Relaxed structures: Fm-3m RbF(100) on Cmce Ba2PdF6(100)

5 cells of RbF(100) on 2 of Ba2PdF6(100), with [031] along [01-1]; the film is strained by −1.7% and −1.7% in the plane and +1.0% along its normal. The learned potential PET-MAD placed the film on the substrate, for up to three pairs of terminations. DFT then relaxed up to 6 Å on each side of the interface, with the rest of the substrate held and the rest of the film rigid, and the same atoms of each slab alone.

The interface (24 Ba, 107 F, 12 Pd and 35 Rb atoms), relaxed in r2SCAN+rVV10:
178
Lattice="6.1398 6.141 0 -6.1398 6.141 0 0 0 57.6" pbc="T T F"
F -1.484 4.646 6.941
F -4.645 7.627 6.936
F 1.495 7.627 6.936
F -1.484 10.786 6.941
Ba 0.006 3.067 8.16
Ba -3.067 6.137 8.159
Ba 3.072 6.137 8.159
Ba 0.006 9.208 8.16
F -1 1 9.505
F -5.137 5.144 9.5
F 1.003 5.144 9.5
F -1 7.141 9.505
F -2.068 4.059 9.569
F -4.054 8.219 9.563
F 2.085 8.219 9.563
F -2.068 10.2 9.569
Pd -3.066 3.067 10.944
Pd -6.138 6.141 10.914
Pd 0.001 6.141 10.914
Pd -3.066 9.209 10.944
F 2.084 2.089 12.329
F -2.084 4.052 12.329
F -5.154 5.159 12.329
F 0.986 5.159 12.329
F -0.986 7.123 12.329
F 5.154 7.123 12.329
F 2.084 8.23 12.329
F -2.084 10.193 12.329
Ba 0 3.071 13.659
Ba -3.07 6.141 13.659
Ba 3.07 6.141 13.659
Ba 0 9.211 13.659
F -1.535 1.568 15.188
F -1.535 4.639 15.188
F 1.535 4.573 15.188
F 4.605 4.639 15.188
F -4.605 7.643 15.188
F 1.535 7.643 15.188
F -1.535 7.709 15.188
F 1.535 10.714 15.188
Ba 0 0 16.717
Ba -3.07 3.07 16.717
Ba 3.07 3.07 16.717
Ba 0 6.141 16.717
F 0.986 2.089 18.047
F -0.986 4.052 18.047
F -4.056 5.159 18.047
F 2.084 5.159 18.047
F -2.084 7.123 18.047
F 4.056 7.123 18.047
F 0.986 8.23 18.047
F -0.986 10.193 18.047
Pd 0 3.071 19.45
Pd -3.07 6.141 19.45
Pd 3.07 6.141 19.45
Pd 0 9.211 19.45
F 0.986 2.089 20.854
F -0.986 4.052 20.854
F -4.056 5.159 20.854
F 2.084 5.159 20.854
F -2.084 7.123 20.854
F 4.056 7.123 20.854
F 0.986 8.23 20.854
F -0.986 10.193 20.854
Ba 0 0 22.184
Ba -3.07 3.07 22.184
Ba 3.07 3.07 22.184
Ba 0 6.141 22.184
F -1.535 1.568 23.713
F -1.535 4.639 23.713
F 1.535 4.573 23.713
F 4.605 4.639 23.713
F -4.605 7.643 23.713
F 1.535 7.643 23.713
F -1.535 7.709 23.713
F 1.535 10.714 23.713
Ba 0 3.071 25.242
Ba -3.07 6.141 25.242
Ba 3.07 6.141 25.242
Ba 0 9.211 25.242
F -3.029 8.835 25.748
F -2.7 2.95 25.77
F 5.402 6.761 26.232
F -0.64 6.884 26.22
F -4.985 4.999 26.704
F 1.127 5.017 26.702
F -1.216 9.96 27.526
Pd 3.026 3.294 27.609
F 2.345 7.308 27.611
Pd 2.87 9.208 27.643
F 1.179 2.61 27.718
F -2.561 4.906 27.708
Pd -0.084 6.024 27.893
Pd -5.994 6.21 27.9
F -1.326 7.134 28.929
F -0.985 1.273 28.954
F 2.927 4.07 29.439
F 2.1 9.346 29.477
F 0.306 5.11 29.646
F -5.027 5.824 29.615
Ba -0.728 9.379 30.155
Ba 2.906 6.869 30.287
Ba 0.889 2.549 30.382
Ba -2.481 5.244 30.399
F -1.645 2.817 31.061
F -2.909 7.737 31.076
F 4.625 5.329 31.308
F 0.787 7.807 31.4
F 1.229 3.555 32.838
F -2.407 4.998 33.069
Rb 0.146 6.148 33.448
Rb 1.351 9.707 33.556
Rb -1.148 2.362 33.675
F 2.642 7.228 33.74
Rb -3.523 7.411 33.717
Rb 3.858 4.815 33.761
F -5.91 6.117 33.922
F -1.069 8.56 33.899
Rb -2.331 4.891 36.446
F 0.146 6.013 36.43
F -1.093 2.451 36.51
Rb 1.367 3.605 36.537
Rb 2.594 7.293 36.491
F 1.427 9.767 36.482
F 3.791 4.814 36.577
Rb -6.013 6.065 36.558
F -3.532 7.333 36.552
Rb -1.022 8.522 36.557
Rb -1.079 2.39 39.329
F 1.377 3.619 39.329
F -2.307 4.847 39.329
Rb 3.833 4.847 39.329
F -5.99 6.075 39.329
Rb 0.149 6.075 39.329
Rb -3.534 7.303 39.329
F 2.605 7.303 39.329
F -1.079 8.531 39.329
Rb 1.377 9.76 39.329
F -1.079 2.39 42.15
Rb 1.377 3.619 42.15
Rb -2.307 4.847 42.15
F 3.833 4.847 42.15
Rb -5.99 6.075 42.15
F 0.149 6.075 42.15
F -3.534 7.303 42.15
Rb 2.605 7.303 42.15
Rb -1.079 8.531 42.15
F 1.377 9.76 42.15
Rb -1.079 2.39 44.971
F 1.377 3.619 44.971
F -2.307 4.847 44.971
Rb 3.833 4.847 44.971
F -5.99 6.075 44.971
Rb 0.149 6.075 44.971
Rb -3.534 7.303 44.971
F 2.605 7.303 44.971
F -1.079 8.531 44.971
Rb 1.377 9.76 44.971
F -1.074 2.397 47.82
Rb 1.385 3.626 47.786
Rb -2.299 4.854 47.786
F 3.837 4.853 47.82
Rb -5.983 6.082 47.786
F 0.154 6.082 47.82
F -3.53 7.31 47.82
Rb 2.613 7.311 47.786
Rb -1.071 8.539 47.786
F 1.381 9.766 47.82
Rb -1.079 2.391 50.62
F 1.376 3.618 50.559
F -2.308 4.846 50.559
Rb 3.832 4.847 50.62
F -5.992 6.075 50.559
Rb 0.149 6.076 50.62
Rb -3.535 7.304 50.62
F 2.604 7.303 50.559
F -1.08 8.531 50.559
Rb 1.376 9.76 50.62

The strained slab of Fm-3m RbF(100) alone (35 F and 35 Rb atoms), relaxed in r2SCAN+rVV10:
70
Lattice="6.1398 6.141 0 -6.1398 6.141 0 0 0 30.24" pbc="T T F"
Rb -1.077 2.383 6.649
Rb 3.835 4.84 6.649
Rb 0.151 6.068 6.649
Rb -3.533 7.296 6.649
Rb 1.379 9.752 6.649
F 1.378 3.611 6.71
F -2.306 4.839 6.71
F -5.989 6.067 6.71
F 2.606 7.296 6.71
F -1.078 8.524 6.71
F -1.077 2.384 9.455
Rb 1.379 3.611 9.485
Rb -2.305 4.84 9.485
F 3.834 4.84 9.455
Rb -5.989 6.068 9.485
F 0.151 6.069 9.455
F -3.533 7.297 9.455
Rb 2.607 7.296 9.485
Rb -1.077 8.524 9.485
F 1.379 9.753 9.455
Rb -1.076 2.383 12.3
F 1.38 3.611 12.3
F -2.304 4.839 12.3
Rb 3.836 4.839 12.3
F -5.988 6.067 12.3
Rb 0.152 6.067 12.3
Rb -3.532 7.295 12.3
F 2.608 7.295 12.3
F -1.076 8.524 12.3
Rb 1.38 9.752 12.3
F -1.076 2.383 15.121
Rb 1.38 3.611 15.121
Rb -2.304 4.839 15.121
F 3.836 4.839 15.121
Rb -5.988 6.067 15.121
F 0.152 6.067 15.121
F -3.532 7.295 15.121
Rb 2.608 7.295 15.121
Rb -1.076 8.524 15.121
F 1.38 9.752 15.121
Rb -1.076 2.383 17.942
F 1.38 3.611 17.942
F -2.304 4.839 17.942
Rb 3.836 4.839 17.942
F -5.988 6.067 17.942
Rb 0.152 6.067 17.942
Rb -3.532 7.295 17.942
F 2.608 7.295 17.942
F -1.076 8.524 17.942
Rb 1.38 9.752 17.942
F -1.072 2.389 20.791
Rb 1.388 3.618 20.757
Rb -2.296 4.846 20.757
F 3.84 4.845 20.791
Rb -5.98 6.075 20.757
F 0.156 6.074 20.791
F -3.528 7.302 20.791
Rb 2.616 7.303 20.757
Rb -1.068 8.531 20.757
F 1.384 9.758 20.791
F 1.379 3.61 23.53
F -2.305 4.838 23.53
F -5.989 6.067 23.53
F 2.607 7.295 23.53
F -1.077 8.523 23.53
Rb -1.077 2.383 23.591
Rb 3.835 4.839 23.591
Rb 0.151 6.068 23.591
Rb -3.533 7.296 23.591
Rb 1.379 9.752 23.591
